Relaxed point defects in Zr2Ta2C3N (I4/mmm)

Each is one defect in a periodic cell, named by the atoms that it adds and removes. Nearby atoms may have rearranged, and its site needn't be the most stable one. Unless it was free, the lattice is the bulk crystal's, which may come from another functional.

Cu in place of one Zr atom (C30CuN10Ta20Zr19), relaxed in r2SCAN:
80
Lattice="-9.0778 4.5389 0 -4.5389 -9.0778 0 -9.0778 -4.5389 9.1865" pbc="T T T"
N -9.073 -4.54 -0.001
C -6.808 2.274 -0.001
Cu -4.539 -6.598 0.297
Ta -11.354 -6.812 2.182
Ta -6.774 -6.804 2.152
Ta -11.381 -2.28 2.155
Ta -6.793 -2.268 2.178
Ta -11.34 2.27 2.18
C -6.796 -9.074 2.29
C -9.05 -6.806 2.291
C -11.351 -4.539 2.286
C -6.797 -4.541 2.288
C -13.615 -2.277 2.326
C -9.097 -2.277 2.276
C -4.526 -2.261 2.295
C -11.354 -0.003 2.288
C -6.803 0 2.292
C -9.084 2.26 2.297
Ta -9.052 -9.068 2.399
Ta -13.62 -4.52 2.393
Ta -9.075 -4.539 2.376
Ta -4.531 -4.55 2.409
Ta -9.098 -0.015 2.392
Zr -9.075 -2.272 4.545
Zr -11.346 -9.086 4.586
C -9.075 -9.077 4.591
Zr -18.156 -6.81 4.597
N -15.881 -6.811 4.594
Zr -13.612 -6.811 4.595
N -11.345 -6.808 4.594
Zr -9.073 -6.805 4.592
Zr -15.881 -4.535 4.597
C -13.61 -4.537 4.593
Zr -11.341 -4.531 4.587
C -9.075 -4.537 4.584
Zr -6.808 -4.536 4.593
N -15.881 -2.266 4.615
Zr -13.613 -2.267 4.628
N -11.344 -2.269 4.583
N -6.809 -2.272 4.562
C -13.614 -0.001 4.598
Zr -11.344 -0.008 4.598
C -9.077 -0.005 4.589
Ta -13.607 -9.129 6.79
Ta -18.175 -4.567 6.783
Ta -13.59 -4.52 6.793
Ta -9.078 -4.489 6.8
Ta -13.614 0.007 6.803
C -15.878 -9.078 6.894
C -11.351 -9.082 6.89
C -18.176 -6.813 6.892
C -13.603 -6.797 6.888
C -9.084 -6.824 6.889
C -15.883 -4.54 6.89
C -11.337 -4.537 6.894
C -13.592 -2.265 6.899
C -9.074 -2.274 6.869
C -15.891 -0.001 6.894
Ta -11.392 -11.358 7.037
Ta -15.867 -6.805 6.999
Ta -11.344 -6.805 7
Ta -15.9 -2.271 7.002
Ta -11.3 -2.267 7.035
C -15.839 -11.342 9.183
Zr -20.511 -9.063 9.182
Zr -15.811 -9.09 9.179
Zr -11.413 -9.101 9.179
N -13.612 -8.976 9.155
C -20.467 -6.814 9.177
Zr -18.13 -6.819 9.182
C -15.879 -6.814 9.181
Zr -13.621 -6.756 9.184
C -11.343 -6.809 9.184
N -18.168 -4.57 9.182
Zr -15.882 -4.54 9.184
N -13.599 -4.514 9.183
Zr -11.257 -4.514 9.183
Zr -18.142 -2.325 9.184
Zr -13.638 -2.259 9.183
N -18.154 -0.116 9.167

Cu in place of one Ta atom (C30CuN10Ta19Zr20), relaxed in r2SCAN:
80
Lattice="-9.0778 4.5389 0 -4.5389 -9.0778 0 -9.0778 -4.5389 9.1865" pbc="T T T"
Zr -9.073 -6.797 0.017
Zr -4.533 -6.83 0.004
Zr -11.373 -4.537 0.004
C -6.804 -2.267 0
Zr -4.529 -2.261 0.008
C -2.259 -2.262 0.003
Zr -11.341 0.005 0.006
Zr -6.829 0.011 0.01
Zr -2.225 0.007 0.012
Zr -9.076 2.306 0.002
Ta -6.751 -6.845 2.188
Ta -11.386 -6.744 2.19
Ta -11.396 -2.308 2.191
Ta -6.807 -2.271 2.177
Ta -11.296 2.307 2.19
C -6.873 -9.066 2.289
C -9.076 -6.807 2.295
C -11.263 -4.534 2.273
C -6.783 -4.535 2.291
C -9.07 -2.281 2.29
C -13.603 -2.184 2.274
C -4.536 -2.243 2.3
C -11.343 0.008 2.294
C -6.821 0 2.3
C -9.074 2.206 2.288
Ta -9.126 -9.089 2.402
Ta -9.012 -4.522 2.389
Ta -4.552 -4.478 2.406
Ta -9.064 -0.051 2.408
Cu -13.836 -4.756 2.728
Zr -11.361 -4.537 4.538
Zr -13.615 -2.287 4.544
C -13.621 -9.076 4.596
Zr -11.351 -9.075 4.597
C -9.077 -9.069 4.596
Zr -18.154 -6.8 4.6
N -15.881 -6.806 4.595
Zr -13.614 -6.808 4.586
N -11.35 -6.802 4.582
Zr -9.079 -6.802 4.578
N -6.802 -6.813 4.582
Zr -15.888 -4.536 4.587
C -9.081 -4.543 4.568
Zr -6.797 -4.54 4.587
N -11.352 -2.273 4.576
Zr -9.079 -2.278 4.585
N -6.805 -2.268 4.601
C -13.608 -0.005 4.592
Zr -11.347 -0.001 4.587
C -13.62 -4.54 4.755
Ta -13.594 -9.103 6.783
Ta -18.179 -4.55 6.786
Ta -13.611 -4.534 6.841
Ta -9.056 -4.517 6.779
Ta -13.629 0.012 6.778
C -15.88 -9.079 6.885
C -11.345 -9.075 6.893
C -18.153 -6.811 6.892
C -13.613 -6.802 6.893
C -9.076 -6.812 6.878
C -15.889 -4.536 6.895
C -11.352 -4.535 6.876
C -13.615 -2.269 6.885
C -9.076 -2.263 6.881
C -15.883 0 6.881
Ta -11.345 -11.351 6.995
Ta -15.875 -6.802 6.997
Ta -11.346 -6.787 6.998
Ta -15.885 -2.276 6.998
Ta -11.357 -2.277 6.994
N -9.075 -4.534 8.984
C -15.879 -11.348 9.181
N -18.143 -9.079 9.168
Zr -15.867 -9.081 9.181
N -13.608 -9.065 9.17
C -20.427 -6.807 9.18
Zr -18.158 -6.822 9.185
N -18.158 -4.541 9.177
N -13.62 -4.531 9.179
C -15.886 -2.259 9.184

Cu in place of one C atom (C29CuN10Ta20Zr20), relaxed in r2SCAN:
80
Lattice="-9.0778 4.5389 0 -4.5389 -9.0778 0 -9.0778 -4.5389 9.1865" pbc="T T T"
Zr -11.358 -4.529 0
Zr -6.797 -4.55 0.003
Zr -11.353 -0.011 0.003
Zr -2.264 0.011 0.002
Ta -11.324 -6.797 2.175
Ta -6.973 -6.795 2.187
Ta -11.182 -2.28 2.186
Ta -6.83 -2.279 2.173
Ta -11.349 2.265 2.171
C -6.82 -9.092 2.297
C -9.116 -6.818 2.286
C -11.333 -4.55 2.295
C -6.823 -4.528 2.295
Cu -13.616 -2.27 2.295
C -9.04 -2.26 2.289
C -4.549 -2.231 2.307
C -11.335 0.011 2.3
C -6.809 0 2.298
C -9.069 2.23 2.307
Ta -9.067 -9.104 2.418
Ta -13.632 -4.705 2.407
Ta -9.075 -4.54 2.42
Ta -4.529 -4.375 2.409
Ta -9.088 0.028 2.418
C -13.616 -9.079 4.598
Zr -11.348 -9.074 4.598
C -9.077 -9.073 4.6
Zr -18.15 -6.803 4.622
N -15.886 -6.808 4.621
Zr -13.622 -6.811 4.622
N -11.348 -6.813 4.604
Zr -9.08 -6.804 4.609
C -13.617 -4.557 4.599
Zr -15.875 -4.532 4.592
Zr -11.358 -4.537 4.591
C -9.078 -4.541 4.594
Zr -6.798 -4.545 4.59
N -15.902 -2.27 4.621
N -11.333 -2.269 4.624
Zr -9.075 -2.275 4.614
N -6.804 -2.263 4.611
C -13.616 0.017 4.597
Zr -11.357 -0.005 4.591
Zr -13.616 -2.271 4.72
Ta -13.616 -9.057 6.787
Ta -13.621 -4.569 6.796
Ta -9.076 -4.553 6.784
Ta -18.151 -4.539 6.781
Ta -13.618 0.025 6.793
C -15.886 -9.075 6.89
C -11.343 -9.076 6.891
C -18.148 -6.799 6.891
C -13.617 -6.81 6.895
C -9.079 -6.815 6.889
C -15.888 -4.539 6.891
C -11.348 -4.544 6.89
C -13.623 -2.27 6.9
C -9.073 -2.266 6.875
C -15.888 0.002 6.887
Ta -11.329 -11.342 6.983
Ta -15.891 -6.809 7.003
Ta -11.343 -6.812 7.004
Ta -15.895 -2.27 6.994
Ta -11.359 -2.269 6.977
Zr -13.616 -11.352 9.056
C -15.903 -11.348 9.182
N -18.155 -9.074 9.159
N -13.615 -9.063 9.155
C -20.407 -6.809 9.181
Zr -18.152 -6.817 9.157
C -15.883 -6.809 9.183
Zr -13.61 -6.808 9.173
C -11.348 -6.809 9.182
N -9.079 -4.555 9.158
N -18.151 -4.54 9.173
Zr -15.887 -4.538 9.184
N -13.623 -4.54 9.172
Zr -18.163 -2.267 9.172
C -15.891 -2.269 9.181
Zr -13.622 -2.26 9.154

Cu in place of one N atom (C30CuN9Ta20Zr20), relaxed in r2SCAN:
80
Lattice="-9.0778 4.5389 0 -4.5389 -9.0778 0 -9.0778 -4.5389 9.1865" pbc="T T T"
C -6.809 -6.803 -0.001
Zr -4.54 -6.64 0.002
N -9.039 -4.537 0.004
Zr -2.269 -4.539 0
C -6.808 -2.269 0
Zr -4.55 -2.293 0.003
C -2.275 -2.271 0.002
N -9.078 -0.037 0.003
Zr -6.79 -0.011 0.002
Zr -2.438 -0.002 0.002
Cu 0 0 0
C -6.808 2.264 0.001
Zr -4.539 2.269 0
Ta -11.362 -6.799 2.173
Ta -6.794 -6.816 2.174
Ta -11.356 -2.285 2.173
Ta -6.807 -2.268 2.185
Ta -11.339 2.282 2.177
C -6.824 -9.078 2.317
C -13.618 -6.823 2.316
C -9.08 -6.809 2.296
C -11.331 -4.537 2.309
C -6.806 -4.538 2.296
C -13.618 -2.254 2.312
C -9.076 -2.27 2.294
C -4.541 -2.268 2.302
C -11.348 -0.001 2.299
C -6.809 -0.002 2.299
Ta -9.074 -9.077 2.428
Ta -9.08 -4.547 2.404
Ta -4.527 -4.54 2.428
Ta -9.087 0.01 2.426
Ta -13.627 -4.542 2.483
Zr -11.35 -9.079 4.591
C -9.081 -9.076 4.592
N -15.887 -6.81 4.602
Zr -13.617 -6.811 4.604
N -11.347 -6.81 4.596
Zr -9.075 -6.813 4.588
N -6.808 -6.808 4.593
Zr -15.893 -4.542 4.604
C -13.619 -4.537 4.632
Zr -11.347 -4.539 4.593
C -9.076 -4.541 4.554
Zr -6.801 -4.535 4.583
Zr -13.619 -2.264 4.599
N -11.347 -2.267 4.59
Zr -9.078 -2.266 4.582
N -6.807 -2.267 4.585
Zr -4.539 -2.269 4.593
C -13.613 -0.001 4.594
Zr -11.345 0.001 4.595
C -9.078 0 4.593
Ta -9.068 -4.536 6.703
Ta -13.607 -9.088 6.76
Ta -18.167 -4.538 6.759
Ta -13.614 -4.531 6.783
Ta -13.621 0 6.759
C -15.885 -9.075 6.887
C -11.347 -9.077 6.887
C -18.153 -6.81 6.885
C -13.618 -6.808 6.892
C -9.076 -6.824 6.875
C -15.888 -4.54 6.891
C -11.364 -4.54 6.878
C -13.614 -2.269 6.891
C -9.077 -2.255 6.87
C -15.87 0 6.87
Ta -11.355 -11.36 7.009
Ta -15.887 -6.81 7.001
Ta -11.338 -6.793 7.013
Ta -15.901 -2.262 7.012
Ta -11.332 -2.279 7.014
Zr -20.256 -9.076 9.184
Zr -15.905 -9.067 9.184
N -13.616 -9.041 9.183
C -20.419 -6.807 9.185
Zr -18.144 -6.785 9.183
N -13.655 -4.54 9.183
Zr -18.154 -2.437 9.185
